Relaxed structures from a DFT study of these cases:
- MoO2Cl2 adsorbed on a full inhibitor layer of CF3COOH (bound by CF3COOH → C2O2F3* + ½ H2; 5.6 per nm²) on bare TiN(100)
- the reaction MoO2Cl2 → MoO2Cl* + Cl* at a full inhibitor layer of CF3COOH (bound by CF3COOH → C2O2F3* + ½ H2; 5.6 per nm²) on bare TiN(100)
- the reaction [C2F3O2]* + MoO2Cl2 → Cl* + [C2F3O2]MoO2Cl* at a full inhibitor layer of CF3COOH (bound by CF3COOH → C2O2F3* + ½ H2; 5.6 per nm²) on bare TiN(100)
- MoO2Cl2 adsorbed on a full inhibitor layer of CF3COOH (bound by CF3COOH → C2O2F3* + ½ H2; 5.6 per nm²), less one molecule per cell, on bare TiN(100)
- the reaction [C2F3O2]* + MoO2Cl2 → Cl* + [C2F3O2]MoO2Cl* at a full inhibitor layer of CF3COOH (bound by CF3COOH → C2O2F3* + ½ H2; 5.6 per nm²), less one molecule per cell, on bare TiN(100)

They can include metastable forms and reference structures, such as a clean host or a free molecule. Learned potentials proposed many of the starting structures, and made any amorphous part.

A slab (C20Cl2F30MoN80O22Ti80, net moment 0.7 μB), relaxed in r2SCAN+rVV10 with the first 80 atoms held:
235
Lattice="13.3585 0 0 0 13.3585 0 0 0 30" pbc="T T F"
N 0 0 6
N 6.679 0 6
Ti 4.676 0.668 6
Ti 11.355 0.668 6
N 2.672 1.336 6
N 9.351 1.336 6
Ti 0.668 2.004 6
Ti 7.347 2.004 6
N 5.343 2.672 6
N 12.023 2.672 6
Ti 3.34 3.34 6
Ti 10.019 3.34 6
N 1.336 4.008 6
N 8.015 4.008 6
Ti 6.011 4.676 6
Ti 12.691 4.676 6
N 4.008 5.343 6
N 10.687 5.343 6
Ti 2.004 6.011 6
Ti 8.683 6.011 6
N 0 6.679 6
N 6.679 6.679 6
Ti 4.676 7.347 6
Ti 11.355 7.347 6
N 2.672 8.015 6
N 9.351 8.015 6
Ti 0.668 8.683 6
Ti 7.347 8.683 6
N 5.343 9.351 6
N 12.023 9.351 6
Ti 3.34 10.019 6
Ti 10.019 10.019 6
N 1.336 10.687 6
N 8.015 10.687 6
Ti 6.011 11.355 6
Ti 12.691 11.355 6
N 4.008 12.023 6
N 10.687 12.023 6
Ti 2.004 12.691 6
Ti 8.683 12.691 6
Ti 0 0 8.112
Ti 6.679 0 8.112
N 4.676 0.668 8.112
N 11.355 0.668 8.112
Ti 2.672 1.336 8.112
Ti 9.351 1.336 8.112
N 0.668 2.004 8.112
N 7.347 2.004 8.112
Ti 5.343 2.672 8.112
Ti 12.023 2.672 8.112
N 3.34 3.34 8.112
N 10.019 3.34 8.112
Ti 1.336 4.008 8.112
Ti 8.015 4.008 8.112
N 6.011 4.676 8.112
N 12.691 4.676 8.112
Ti 4.008 5.343 8.112
Ti 10.687 5.343 8.112
N 2.004 6.011 8.112
N 8.683 6.011 8.112
Ti 0 6.679 8.112
Ti 6.679 6.679 8.112
N 4.676 7.347 8.112
N 11.355 7.347 8.112
Ti 2.672 8.015 8.112
Ti 9.351 8.015 8.112
N 0.668 8.683 8.112
N 7.347 8.683 8.112
Ti 5.343 9.351 8.112
Ti 12.023 9.351 8.112
N 3.34 10.019 8.112
N 10.019 10.019 8.112
Ti 1.336 10.687 8.112
Ti 8.015 10.687 8.112
N 6.011 11.355 8.112
N 12.691 11.355 8.112
Ti 4.008 12.023 8.112
Ti 10.687 12.023 8.112
N 2.004 12.691 8.112
N 8.683 12.691 8.112
N 0.001 0.001 10.243
Ti 4.682 0.671 10.221
Ti 11.356 0.672 10.214
N 9.351 1.339 10.238
Ti 0.672 2.009 10.228
Ti 7.35 2.03 10.239
Ti 3.338 3.341 10.232
Ti 12.685 4.668 10.233
Ti 2.002 6.016 10.222
Ti 4.696 7.334 10.235
Ti 11.356 7.342 10.235
Ti 0.661 8.679 10.226
Ti 7.342 8.655 10.232
N 5.344 9.351 10.235
Ti 3.338 10.021 10.213
Ti 10.015 10.015 10.213
N 8.012 10.678 10.248
Ti 6.011 11.356 10.212
Ti 12.698 11.351 10.216
N 4.007 12.028 10.245
N 10.688 12.019 10.239
Ti 2.002 12.691 10.218
Ti 8.681 12.693 10.212
N 6.682 0.009 10.255
N 2.673 1.336 10.259
N 5.343 2.679 10.259
N 12.015 2.673 10.269
Ti 10.001 3.355 10.252
N 1.335 4.01 10.257
N 8.018 4.004 10.283
Ti 6.043 4.692 10.254
N 4.012 5.341 10.257
N 10.683 5.345 10.271
Ti 8.655 5.995 10.257
N 6.677 6.682 10.273
N 13.357 6.676 10.258
N 2.679 8.014 10.254
N 9.351 8.007 10.252
N 12.021 9.35 10.258
N 1.337 10.683 10.253
N 6.007 4.678 12.249
N 8.687 6.017 12.244
N 11.349 0.647 12.262
N 4.702 0.683 12.292
Ti 9.361 1.306 12.322
N 0.686 2.012 12.305
N 7.343 2.017 12.331
N 3.311 3.326 12.296
N 12.662 4.662 12.306
N 2.03 6.026 12.291
N 4.684 7.338 12.327
N 11.383 7.364 12.299
Ti 9.352 8.025 12.349
N 0.651 8.672 12.302
N 7.345 8.665 12.33
Ti 5.334 9.387 12.322
N 3.347 10.041 12.262
N 9.994 10.005 12.282
Ti 8.019 10.698 12.342
N 5.996 11.366 12.266
N 12.714 11.361 12.284
Ti 4.001 12.037 12.348
Ti 10.685 12.014 12.332
N 1.984 12.678 12.29
N 8.701 12.68 12.267
Ti 13.353 13.344 12.34
Ti 2.667 1.332 12.373
Ti 12.034 2.648 12.382
Ti 5.337 2.666 12.358
N 10.008 3.351 12.359
Ti 1.334 4.011 12.365
Ti 3.998 5.342 12.354
Ti 10.693 5.349 12.389
Ti 0.006 6.683 12.368
Ti 2.671 8.024 12.352
Ti 12.021 9.36 12.373
Ti 1.349 10.68 12.366
Ti 6.682 13.339 12.358
Ti 8.032 3.965 12.74
Ti 6.644 6.733 12.757
O 13.235 0.265 14.35
O 10.839 11.752 14.337
O 2.879 0.999 14.426
O 9.509 1.114 14.394
O 12.245 2.288 14.437
O 5.159 2.997 14.38
O 1.178 4.346 14.381
O 4.147 5.017 14.389
O 10.521 5.736 14.423
O 0.164 6.358 14.406
O 9.509 7.75 14.352
O 2.523 8.317 14.368
O 5.224 9.589 14.37
O 11.853 9.741 14.412
O 1.507 10.329 14.399
O 7.879 10.989 14.362
O 3.884 12.343 14.355
O 6.892 13.017 14.386
O 8.446 3.068 14.641
Cl 7.371 5.364 14.632
O 6.146 7.573 14.62
C 3.446 0.005 14.94
C 12.844 1.303 14.935
C 4.67 4.015 14.924
C 0.649 5.335 14.945
C 9.994 6.752 14.938
C 1.954 9.286 14.932
C 11.389 10.789 14.924
C 7.412 12.01 14.922
C 5.625 8.619 15.048
C 9.068 2.075 15.052
C 13.279 1.405 16.416
F 0.966 2.238 16.449
C 1.692 9.117 16.446
C 3.746 0.032 16.461
C 4.712 3.998 16.468
C 0.534 5.224 16.485
C 9.965 6.823 16.483
C 11.556 10.962 16.452
C 7.45 12.001 16.466
F 4.971 0.574 16.61
C 9.377 2.139 16.565
C 5.515 8.691 16.589
F 0.399 8.808 16.593
F 12.848 11.14 16.726
F 10.149 3.182 16.81
F 6.003 3.643 16.838
F 12.822 4.462 16.759
F 0.297 0.223 16.887
F 11.198 7.076 16.926
F 9.145 7.771 16.908
F 8.404 11.198 16.922
F 6.275 11.572 16.924
F 10.903 12.036 16.888
F 7.649 13.23 16.943
F 3.904 3.075 16.951
F 1.625 4.654 16.997
F 4.439 5.156 17.011
F 9.567 5.653 17.006
F 2.42 8.126 16.954
F 4.646 9.623 16.968
F 3.755 12.163 16.959
F 9.911 1.05 17.053
F 0.365 6.392 17.073
F 5.131 7.523 17.084
F 6.721 8.981 17.092
F 11.113 9.889 17.104
F 1.946 10.232 17.12
F 2.886 0.756 17.155
F 12.333 1.889 17.21
F 8.184 2.359 17.258
Mo 7.492 4.123 18.737
O 6.814 5.659 18.843
O 8.997 4.117 19.485
Cl 6.158 2.601 19.763

A slab (C18Cl2F27MoN80O20Ti80), relaxed in r2SCAN+rVV10 with the first 80 atoms held:
228
Lattice="13.3585 0 0 0 13.3585 0 0 0 27.5" pbc="T T F"
N 0 0 6
N 6.679 0 6
Ti 4.676 0.668 6
Ti 11.355 0.668 6
N 2.672 1.336 6
N 9.351 1.336 6
Ti 0.668 2.004 6
Ti 7.347 2.004 6
N 5.343 2.672 6
N 12.023 2.672 6
Ti 3.34 3.34 6
Ti 10.019 3.34 6
N 1.336 4.008 6
N 8.015 4.008 6
Ti 6.011 4.676 6
Ti 12.691 4.676 6
N 4.008 5.343 6
N 10.687 5.343 6
Ti 2.004 6.011 6
Ti 8.683 6.011 6
N 0 6.679 6
N 6.679 6.679 6
Ti 4.676 7.347 6
Ti 11.355 7.347 6
N 2.672 8.015 6
N 9.351 8.015 6
Ti 0.668 8.683 6
Ti 7.347 8.683 6
N 5.343 9.351 6
N 12.023 9.351 6
Ti 3.34 10.019 6
Ti 10.019 10.019 6
N 1.336 10.687 6
N 8.015 10.687 6
Ti 6.011 11.355 6
Ti 12.691 11.355 6
N 4.008 12.023 6
N 10.687 12.023 6
Ti 2.004 12.691 6
Ti 8.683 12.691 6
Ti 0 0 8.112
Ti 6.679 0 8.112
N 4.676 0.668 8.112
N 11.355 0.668 8.112
Ti 2.672 1.336 8.112
Ti 9.351 1.336 8.112
N 0.668 2.004 8.112
N 7.347 2.004 8.112
Ti 5.343 2.672 8.112
Ti 12.023 2.672 8.112
N 3.34 3.34 8.112
N 10.019 3.34 8.112
Ti 1.336 4.008 8.112
Ti 8.015 4.008 8.112
N 6.011 4.676 8.112
N 12.691 4.676 8.112
Ti 4.008 5.343 8.112
Ti 10.687 5.343 8.112
N 2.004 6.011 8.112
N 8.683 6.011 8.112
Ti 0 6.679 8.112
Ti 6.679 6.679 8.112
N 4.676 7.347 8.112
N 11.355 7.347 8.112
Ti 2.672 8.015 8.112
Ti 9.351 8.015 8.112
N 0.668 8.683 8.112
N 7.347 8.683 8.112
Ti 5.343 9.351 8.112
Ti 12.023 9.351 8.112
N 3.34 10.019 8.112
N 10.019 10.019 8.112
Ti 1.336 10.687 8.112
Ti 8.015 10.687 8.112
N 6.011 11.355 8.112
N 12.691 11.355 8.112
Ti 4.008 12.023 8.112
Ti 10.687 12.023 8.112
N 2.004 12.691 8.112
N 8.683 12.691 8.112
Ti 4.682 0.676 10.232
Ti 11.355 0.667 10.22
N 9.351 1.341 10.25
Ti 0.681 2.019 10.234
Ti 7.343 2.006 10.229
Ti 3.325 3.339 10.228
Ti 10.026 3.35 10.235
Ti 6.019 4.673 10.231
Ti 12.696 4.668 10.246
N 4.008 5.34 10.246
Ti 1.995 5.994 10.231
Ti 8.678 6.005 10.227
Ti 4.669 7.345 10.216
Ti 11.356 7.347 10.234
N 2.668 8.012 10.25
N 9.351 8.013 10.245
Ti 0.665 8.684 10.231
Ti 7.35 8.685 10.217
N 5.344 9.35 10.247
Ti 3.342 10.025 10.218
Ti 10.018 10.017 10.215
N 8.013 10.69 10.246
Ti 12.7 11.348 10.221
Ti 6.005 11.356 10.22
N 10.689 12.022 10.243
Ti 2.002 12.683 10.226
Ti 8.683 12.696 10.216
N 0.003 0.001 10.25
N 6.679 0.001 10.257
N 2.675 1.33 10.261
N 5.339 2.676 10.268
N 12.025 2.669 10.261
N 1.333 4.009 10.259
N 8.018 4.005 10.264
N 10.69 5.346 10.273
N 6.678 6.68 10.256
N 13.357 6.677 10.252
N 12.021 9.351 10.261
N 1.339 10.683 10.26
N 4.008 12.027 10.252
N 11.336 0.647 12.28
N 4.701 0.681 12.302
Ti 9.353 1.333 12.349
N 0.691 1.993 12.291
N 7.324 1.995 12.304
N 3.319 3.327 12.287
N 10.046 3.353 12.306
N 6.038 4.687 12.299
N 12.675 4.671 12.336
Ti 3.998 5.358 12.338
N 2.014 6.025 12.316
N 8.656 6.005 12.294
Ti 0.003 6.689 12.316
N 4.655 7.338 12.28
N 11.363 7.366 12.297
Ti 9.348 8.028 12.345
N 0.65 8.679 12.299
N 7.364 8.698 12.282
Ti 5.345 9.353 12.348
N 3.364 10.03 12.286
N 9.997 10.013 12.285
Ti 8.014 10.687 12.347
N 5.993 11.345 12.288
N 12.714 11.36 12.291
Ti 10.675 12.03 12.338
N 1.988 12.671 12.298
N 8.704 12.702 12.282
Ti 0.006 13.332 12.341
Ti 2.676 1.319 12.369
Ti 5.348 2.686 12.386
Ti 12.026 2.654 12.359
Ti 8.02 3.998 12.383
Ti 10.672 5.361 12.397
Ti 6.676 6.682 12.364
Ti 2.683 8.015 12.353
Ti 12.009 9.372 12.375
Ti 1.349 10.663 12.382
Ti 4.006 12.02 12.356
Ti 6.683 13.355 12.366
Ti 1.344 3.988 12.547
O 4.147 5.092 14.338
O 10.844 11.784 14.346
O 13.29 0.231 14.4
O 2.875 0.991 14.413
O 9.228 1.625 14.362
O 12.22 2.21 14.377
O 5.126 3.063 14.427
O 8.215 3.638 14.42
O 1.278 4.097 14.384
O 10.399 5.746 14.42
O 6.502 7.032 14.395
O 9.459 7.788 14.356
O 2.597 8.31 14.354
O 5.502 9.053 14.363
O 11.869 9.78 14.429
O 1.531 10.289 14.432
O 7.886 10.995 14.36
O 3.895 12.338 14.377
O 6.889 13.017 14.399
C 3.457 0.012 14.941
C 12.821 1.264 14.926
C 8.75 2.63 14.942
C 4.577 4.073 14.929
C 9.923 6.779 14.943
Cl 13.329 6.777 14.867
C 6.011 8.056 14.93
C 2.031 9.261 14.947
C 11.447 10.849 14.928
C 7.418 12.011 14.93
Mo 0.293 4.683 15.859
O 12.058 4.271 15.959
C 4.295 4.065 16.448
C 11.782 11.116 16.416
C 3.757 0.117 16.455
C 13.064 1.436 16.451
C 8.828 2.614 16.488
C 9.818 6.842 16.489
C 6.103 8.148 16.47
C 1.925 9.103 16.49
F 13.105 11.281 16.516
C 7.471 11.97 16.474
F 4.88 0.839 16.594
F 0.647 2.473 16.608
F 3.215 3.28 16.649
F 8.66 6.272 16.848
F 7.283 8.706 16.774
F 0.654 8.89 16.848
F 11.195 12.237 16.844
F 9.451 1.524 16.924
F 9.489 3.686 16.926
F 4.001 5.283 16.883
F 2.642 8.065 16.905
F 9.822 8.104 16.902
F 6.409 11.288 16.915
F 8.575 11.349 16.889
F 0.236 0.386 17.016
F 7.597 2.635 16.999
F 6.04 6.949 17.038
F 5.137 8.912 16.967
F 3.951 12.282 16.997
F 7.436 13.187 17
F 2.779 0.727 17.116
F 11.986 1.806 17.104
F 10.811 6.206 17.1
F 2.356 10.205 17.1
F 5.3 3.583 17.157
F 11.416 10.113 17.202
Cl 1.067 5.39 17.872

A slab (C18Cl2F27MoN80O20Ti80), relaxed in r2SCAN+rVV10 with the first 80 atoms held:
228
Lattice="13.3585 0 0 0 13.3585 0 0 0 27.5" pbc="T T F"
N 0 0 6
N 6.679 0 6
Ti 4.676 0.668 6
Ti 11.355 0.668 6
N 2.672 1.336 6
N 9.351 1.336 6
Ti 0.668 2.004 6
Ti 7.347 2.004 6
N 5.343 2.672 6
N 12.023 2.672 6
Ti 3.34 3.34 6
Ti 10.019 3.34 6
N 1.336 4.008 6
N 8.015 4.008 6
Ti 6.011 4.676 6
Ti 12.691 4.676 6
N 4.008 5.343 6
N 10.687 5.343 6
Ti 2.004 6.011 6
Ti 8.683 6.011 6
N 0 6.679 6
N 6.679 6.679 6
Ti 4.676 7.347 6
Ti 11.355 7.347 6
N 2.672 8.015 6
N 9.351 8.015 6
Ti 0.668 8.683 6
Ti 7.347 8.683 6
N 5.343 9.351 6
N 12.023 9.351 6
Ti 3.34 10.019 6
Ti 10.019 10.019 6
N 1.336 10.687 6
N 8.015 10.687 6
Ti 6.011 11.355 6
Ti 12.691 11.355 6
N 4.008 12.023 6
N 10.687 12.023 6
Ti 2.004 12.691 6
Ti 8.683 12.691 6
Ti 0 0 8.112
Ti 6.679 0 8.112
N 4.676 0.668 8.112
N 11.355 0.668 8.112
Ti 2.672 1.336 8.112
Ti 9.351 1.336 8.112
N 0.668 2.004 8.112
N 7.347 2.004 8.112
Ti 5.343 2.672 8.112
Ti 12.023 2.672 8.112
N 3.34 3.34 8.112
N 10.019 3.34 8.112
Ti 1.336 4.008 8.112
Ti 8.015 4.008 8.112
N 6.011 4.676 8.112
N 12.691 4.676 8.112
Ti 4.008 5.343 8.112
Ti 10.687 5.343 8.112
N 2.004 6.011 8.112
N 8.683 6.011 8.112
Ti 0 6.679 8.112
Ti 6.679 6.679 8.112
N 4.676 7.347 8.112
N 11.355 7.347 8.112
Ti 2.672 8.015 8.112
Ti 9.351 8.015 8.112
N 0.668 8.683 8.112
N 7.347 8.683 8.112
Ti 5.343 9.351 8.112
Ti 12.023 9.351 8.112
N 3.34 10.019 8.112
N 10.019 10.019 8.112
Ti 1.336 10.687 8.112
Ti 8.015 10.687 8.112
N 6.011 11.355 8.112
N 12.691 11.355 8.112
Ti 4.008 12.023 8.112
Ti 10.687 12.023 8.112
N 2.004 12.691 8.112
N 8.683 12.691 8.112
N -0.001 0.006 10.247
Ti 4.685 0.673 10.231
Ti 11.348 0.668 10.229
Ti 0.677 2.021 10.232
Ti 7.347 1.999 10.229
Ti 3.32 3.341 10.233
Ti 10.028 3.345 10.233
N 8.017 4.004 10.25
Ti 6.01 4.672 10.223
Ti 12.7 4.669 10.247
Ti 2 5.997 10.243
Ti 8.681 6.007 10.215
N 6.675 6.68 10.245
Ti 4.662 7.347 10.227
Ti 11.358 7.343 10.226
N 9.352 8.014 10.241
Ti 0.672 8.678 10.226
Ti 7.346 8.687 10.214
N 12.023 9.35 10.246
Ti 3.349 10.018 10.221
Ti 10.015 10.021 10.214
N 1.338 10.685 10.241
N 8.014 10.691 10.247
Ti 6.009 11.353 10.225
Ti 12.692 11.355 10.211
N 4.009 12.025 10.25
Ti 2.003 12.69 10.216
Ti 8.686 12.697 10.228
N 2.675 1.333 10.26
N 9.351 1.341 10.263
N 5.339 2.673 10.264
N 12.025 2.669 10.263
N 1.333 4.011 10.263
N 4.006 5.341 10.257
N 10.692 5.344 10.268
N 0.002 6.676 10.255
N 2.669 8.013 10.267
N 5.345 9.347 10.259
N 10.687 12.023 10.254
N 6.681 13.356 10.264
N 11.332 0.65 12.3
N 4.701 0.675 12.303
N 0.69 1.995 12.289
N 7.324 1.993 12.302
N 3.317 3.325 12.293
N 10.044 3.355 12.305
N 6.033 4.685 12.285
N 12.675 4.674 12.338
N 2.016 6.025 12.334
N 8.66 6.006 12.281
Ti 0.008 6.682 12.324
Ti 6.688 6.672 12.342
N 4.652 7.338 12.297
N 11.365 7.363 12.288
Ti 9.348 8.028 12.339
N 0.653 8.682 12.293
N 7.367 8.695 12.279
Ti 12.02 9.353 12.344
N 3.364 10.031 12.286
N 10 10.011 12.281
Ti 1.327 10.691 12.338
Ti 8.016 10.684 12.35
N 5.994 11.339 12.297
N 12.711 11.363 12.279
N 1.986 12.678 12.279
N 8.707 12.702 12.298
Ti 0.001 13.343 12.337
Ti 2.676 1.314 12.369
Ti 9.347 1.344 12.382
Ti 5.352 2.678 12.375
Ti 12.023 2.66 12.365
Ti 8.017 4.011 12.352
Ti 3.998 5.356 12.361
Ti 10.669 5.364 12.391
Ti 2.669 8.044 12.393
Ti 5.36 9.337 12.377
Ti 4.006 12.011 12.35
Ti 10.69 12.021 12.363
Ti 6.682 13.346 12.384
Ti 1.34 3.982 12.573
O 6.541 6.942 14.347
O 1.487 10.462 14.348
O 13.275 0.243 14.38
O 2.864 0.968 14.41
O 9.153 1.704 14.413
O 12.234 2.242 14.395
O 5.157 3.017 14.401
O 8.138 3.716 14.362
O 1.226 4.066 14.404
O 4.159 5.039 14.381
O 10.396 5.746 14.407
O 9.462 7.791 14.356
O 2.571 8.491 14.424
O 5.538 8.958 14.416
O 11.884 9.667 14.358
O 7.903 10.974 14.356
O 10.89 11.689 14.396
O 3.875 12.311 14.369
O 6.888 12.984 14.429
C 12.816 1.271 14.925
C 8.597 2.701 14.938
C 4.602 4.007 14.938
Cl 0.046 6.797 14.876
C 9.921 6.777 14.937
C 5.988 7.906 14.931
C 2.079 9.524 14.935
C 11.417 10.682 14.927
C 7.448 11.987 14.944
C 3.441 13.344 14.935
Mo 0.267 4.698 15.886
O 12.018 4.367 16.102
C 3.756 0.099 16.445
C 13.037 1.381 16.453
C 8.388 2.645 16.467
C 4.348 3.91 16.461
C 9.928 6.859 16.485
C 5.772 7.718 16.451
C 2.245 9.698 16.464
C 11.469 10.652 16.471
C 7.698 11.999 16.472
F 4.807 0.916 16.563
F 3.24 3.157 16.627
F 7.471 1.707 16.728
F 0.572 2.439 16.678
F 4.471 7.5 16.656
F 8.861 12.639 16.686
F 3.539 9.817 16.755
F 7.953 3.804 16.941
F 6.451 6.665 16.904
F 11.123 7.321 16.887
F 8.991 7.704 16.911
F 12.475 9.894 16.898
F 10.328 10.13 16.928
F 1.625 10.8 16.889
F 7.804 10.762 16.941
F 0.233 0.311 16.965
F 4.118 5.094 16.998
F 9.724 5.675 17.041
F 11.608 11.879 16.972
F 4.073 12.284 16.971
F 2.739 0.609 17.132
F 11.933 1.671 17.104
F 9.516 2.319 17.094
F 5.354 3.342 17.105
F 1.751 8.643 17.113
F 6.138 8.795 17.136
F 6.739 12.619 17.14
Cl 1.2 5.421 17.819

A slab (C18F27N80O18Ti80), relaxed in r2SCAN+rVV10 with the first 80 atoms held:
223
Lattice="13.3585 0 0 0 13.3585 0 0 0 25" pbc="T T F"
N 0 0 6
N 6.679 0 6
Ti 4.676 0.668 6
Ti 11.355 0.668 6
N 2.672 1.336 6
N 9.351 1.336 6
Ti 0.668 2.004 6
Ti 7.347 2.004 6
N 5.343 2.672 6
N 12.023 2.672 6
Ti 3.34 3.34 6
Ti 10.019 3.34 6
N 1.336 4.008 6
N 8.015 4.008 6
Ti 6.011 4.676 6
Ti 12.691 4.676 6
N 4.008 5.343 6
N 10.687 5.343 6
Ti 2.004 6.011 6
Ti 8.683 6.011 6
N 0 6.679 6
N 6.679 6.679 6
Ti 4.676 7.347 6
Ti 11.355 7.347 6
N 2.672 8.015 6
N 9.351 8.015 6
Ti 0.668 8.683 6
Ti 7.347 8.683 6
N 5.343 9.351 6
N 12.023 9.351 6
Ti 3.34 10.019 6
Ti 10.019 10.019 6
N 1.336 10.687 6
N 8.015 10.687 6
Ti 6.011 11.355 6
Ti 12.691 11.355 6
N 4.008 12.023 6
N 10.687 12.023 6
Ti 2.004 12.691 6
Ti 8.683 12.691 6
Ti 0 0 8.112
Ti 6.679 0 8.112
N 4.676 0.668 8.112
N 11.355 0.668 8.112
Ti 2.672 1.336 8.112
Ti 9.351 1.336 8.112
N 0.668 2.004 8.112
N 7.347 2.004 8.112
Ti 5.343 2.672 8.112
Ti 12.023 2.672 8.112
N 3.34 3.34 8.112
N 10.019 3.34 8.112
Ti 1.336 4.008 8.112
Ti 8.015 4.008 8.112
N 6.011 4.676 8.112
N 12.691 4.676 8.112
Ti 4.008 5.343 8.112
Ti 10.687 5.343 8.112
N 2.004 6.011 8.112
N 8.683 6.011 8.112
Ti 0 6.679 8.112
Ti 6.679 6.679 8.112
N 4.676 7.347 8.112
N 11.355 7.347 8.112
Ti 2.672 8.015 8.112
Ti 9.351 8.015 8.112
N 0.668 8.683 8.112
N 7.347 8.683 8.112
Ti 5.343 9.351 8.112
Ti 12.023 9.351 8.112
N 3.34 10.019 8.112
N 10.019 10.019 8.112
Ti 1.336 10.687 8.112
Ti 8.015 10.687 8.112
N 6.011 11.355 8.112
N 12.691 11.355 8.112
Ti 4.008 12.023 8.112
Ti 10.687 12.023 8.112
N 2.004 12.691 8.112
N 8.683 12.691 8.112
Ti 4.685 0.671 10.231
Ti 11.346 0.676 10.234
Ti 0.669 1.987 10.219
Ti 7.34 2.001 10.235
Ti 3.353 3.327 10.221
Ti 10.026 3.336 10.227
N 1.337 4.008 10.24
Ti 6.005 4.679 10.222
Ti 12.669 4.662 10.226
Ti 2.025 6.026 10.228
Ti 8.688 6.005 10.221
N 0 6.678 10.237
N 6.679 6.68 10.249
Ti 4.667 7.35 10.226
Ti 11.342 7.358 10.215
Ti 0.669 8.699 10.215
Ti 7.353 8.684 10.224
N 12.021 9.356 10.248
Ti 3.347 10.01 10.229
Ti 10.013 10.018 10.224
N 1.338 10.69 10.246
Ti 6.009 11.351 10.229
Ti 12.688 11.365 10.219
Ti 2.005 12.686 10.219
Ti 8.688 12.696 10.234
N 13.355 -0.001 10.252
N 2.675 1.331 10.256
N 9.347 1.339 10.27
N 5.347 2.673 10.265
N 12.026 2.667 10.26
N 8.015 4.005 10.25
N 4.008 5.343 10.251
N 10.686 5.344 10.252
N 2.668 8.02 10.262
N 9.348 8.014 10.255
N 5.347 9.347 10.264
N 8.014 10.69 10.256
N 4.009 12.021 10.255
N 10.686 12.024 10.261
N 6.682 13.355 10.266
Ti 1.336 4.011 12.223
Ti 0.002 6.675 12.22
N 4.699 0.679 12.302
N 11.331 0.661 12.311
N 0.697 2.015 12.294
N 7.322 1.995 12.307
N 3.313 3.327 12.293
N 10.047 3.352 12.296
Ti 8.014 4.019 12.349
N 6.027 4.687 12.291
N 8.666 6.001 12.29
Ti 6.687 6.672 12.347
N 4.647 7.337 12.294
N 11.381 7.359 12.289
N 0.642 8.673 12.29
N 7.371 8.69 12.296
Ti 12.022 9.354 12.349
N 3.362 10.026 12.301
N 10 10.006 12.294
Ti 1.327 10.693 12.345
N 5.991 11.337 12.299
N 12.711 11.367 12.287
N 1.983 12.681 12.284
N 8.706 12.704 12.304
Ti 0.001 0.004 12.359
Ti 2.676 1.319 12.367
Ti 9.35 1.354 12.393
Ti 5.336 2.691 12.385
Ti 12.038 2.671 12.379
N 12.704 4.68 12.366
Ti 10.7 5.341 12.361
Ti 3.996 5.358 12.356
N 1.989 6.012 12.366
Ti 2.65 8.027 12.388
Ti 9.355 8.004 12.366
Ti 5.35 9.332 12.383
Ti 8.015 10.679 12.361
Ti 4.007 12.009 12.357
Ti 10.692 12.023 12.371
Ti 6.68 13.354 12.382
O 8.133 3.747 14.349
O 13.22 0.305 14.387
O 2.844 0.969 14.396
O 9.122 1.725 14.441
O 12.251 2.341 14.403
O 5.105 3.043 14.437
O 4.076 5.046 14.368
O 10.558 5.667 14.377
O 6.525 6.933 14.35
O 9.513 7.666 14.405
O 2.46 8.415 14.429
O 5.515 8.946 14.425
O 11.882 9.651 14.368
O 1.481 10.443 14.357
O 7.881 10.987 14.374
O 10.876 11.669 14.404
O 3.864 12.318 14.375
O 6.862 12.997 14.413
C 12.757 1.327 14.946
C 8.546 2.72 14.943
C 4.494 4.012 14.947
C 10.043 6.664 14.941
C 5.974 7.896 14.937
C 2.004 9.465 14.944
C 11.378 10.651 14.937
C 7.409 12 14.945
C 3.393 13.337 14.936
C 4.084 3.899 16.438
C 3.58 0.051 16.469
C 12.845 1.383 16.487
C 8.206 2.67 16.452
F 3.027 3.068 16.489
C 10.161 6.67 16.482
C 5.773 7.705 16.458
C 2.121 9.595 16.482
C 11.316 10.565 16.478
C 7.598 12.04 16.48
F 7.196 1.806 16.61
F 4.587 0.895 16.718
F 4.485 7.426 16.669
F 8.714 12.744 16.733
F 0.335 2.361 16.835
F 11.341 7.232 16.798
F 3.406 9.697 16.819
F 10.188 9.92 16.806
F 7.812 3.864 16.889
F 3.696 5.065 16.932
F 6.497 6.683 16.912
F 1.492 10.682 16.921
F 13.273 0.236 16.996
F 11.649 1.662 17.002
F 10.148 5.431 16.968
F 9.187 7.369 17.05
F 12.344 9.874 16.961
F 7.746 10.819 16.978
F 11.299 11.767 17.038
F 3.885 12.225 16.979
F 2.484 0.503 17.07
F 1.602 8.519 17.078
F 6.095 8.8 17.137
F 6.577 12.622 17.092
F 9.233 2.263 17.186
F 5.062 3.419 17.192
